Relaxed structures: InAs/Al0.5625Ga0.4375As0.3125Sb0.6875 on InP(001)

Each layer is strained to the substrate's lattice, and an alloy is one quasirandom cell.

A superlattice of the two layers (Al13As33Ga11In24Sb15), relaxed in r2SCAN:
96
Lattice="8.3226 0 0 0 8.3226 0 0 0 37.1881" pbc="T T T"
In 0.029 0.084 0.73
In 8.318 4.066 0.684
In 4.125 0.024 0.818
In 4.162 4.138 0.774
As 6.263 0.025 2.321
As 2.054 4.135 2.318
As 6.266 4.133 2.32
As 2.052 0.025 2.382
In 6.242 2.078 3.939
In 2.056 6.224 3.907
In 6.263 6.241 3.887
In 2.077 2.098 3.959
As 4.165 2.084 5.524
As 8.316 2.084 5.531
As 4.164 6.237 5.469
As 8.316 6.237 5.512
In 4.162 4.176 7.09
In 8.318 4.165 7.107
In 4.16 8.307 7.084
In 8.321 8.318 7.101
As 2.084 4.165 8.682
As 6.236 4.165 8.681
As 2.084 8.318 8.682
As 6.236 8.319 8.68
In 2.082 2.081 10.268
In 6.24 2.083 10.262
In 2.081 6.241 10.273
In 6.24 6.24 10.266
As 4.165 2.086 11.852
As 8.318 2.086 11.854
As 4.165 6.237 11.854
As 8.318 6.237 11.852
In 4.177 0 13.428
In 4.163 4.163 13.447
In 8.305 8.319 13.431
In 8.322 4.165 13.45
As 2.084 4.168 15.034
As 6.24 4.169 15.043
As 2.082 8.316 14.981
As 6.239 8.316 15.04
In 2.078 2.054 16.572
In 6.245 2.082 16.619
In 6.232 6.242 16.645
In 2.096 6.27 16.598
As 0.023 2.062 18.191
As 4.138 2.063 18.186
As 0.027 6.266 18.208
As 4.139 6.257 18.249
Ga 4.07 4.128 19.548
Ga 0.081 4.156 19.511
Al 0.012 0.013 19.584
Ga 4.15 0.033 19.614
As 2.066 0.028 20.995
As 6.261 0.038 20.982
As 2.06 4.133 20.988
Sb 6.253 4.14 21.004
Al 2.076 6.243 22.314
Ga 2.025 2.079 22.441
Al 6.244 6.362 22.406
Al 6.333 1.978 22.517
As 0.027 2.059 23.944
Sb 4.15 2.073 24.024
Sb 0.026 6.255 23.953
Sb 4.134 6.257 23.955
Al 0.006 4.05 25.42
Al 0.024 0.103 25.453
Ga 4.155 4.197 25.569
Al 4.139 8.291 25.601
Sb 2.041 4.169 27.114
Sb 6.285 4.178 27.092
Sb 2.033 8.311 27.137
Sb 6.29 8.306 27.111
Ga 2.083 2.074 28.67
Al 6.242 2.089 28.673
Ga 1.97 6.247 28.745
Al 6.374 6.236 28.765
Sb 0.018 2.072 30.242
Sb 4.144 6.247 30.248
Sb 4.144 2.07 30.252
As 0.022 6.258 30.263
Ga 0.077 4.247 31.698
Ga 4.053 4.149 31.81
Al 0.015 8.232 31.775
Ga 4.15 0.007 31.859
As 6.279 0.002 33.198
As 2.03 4.162 33.218
Sb 6.265 4.164 33.229
As 2.049 8.32 33.215
Ga 1.974 2.074 34.644
Al 2.076 6.245 34.577
Al 6.369 1.967 34.71
Al 6.233 6.363 34.671
Sb 4.148 2.059 36.139
As 0.021 2.051 36.169
Sb 0.021 6.259 36.195
Sb 4.128 6.263 36.205
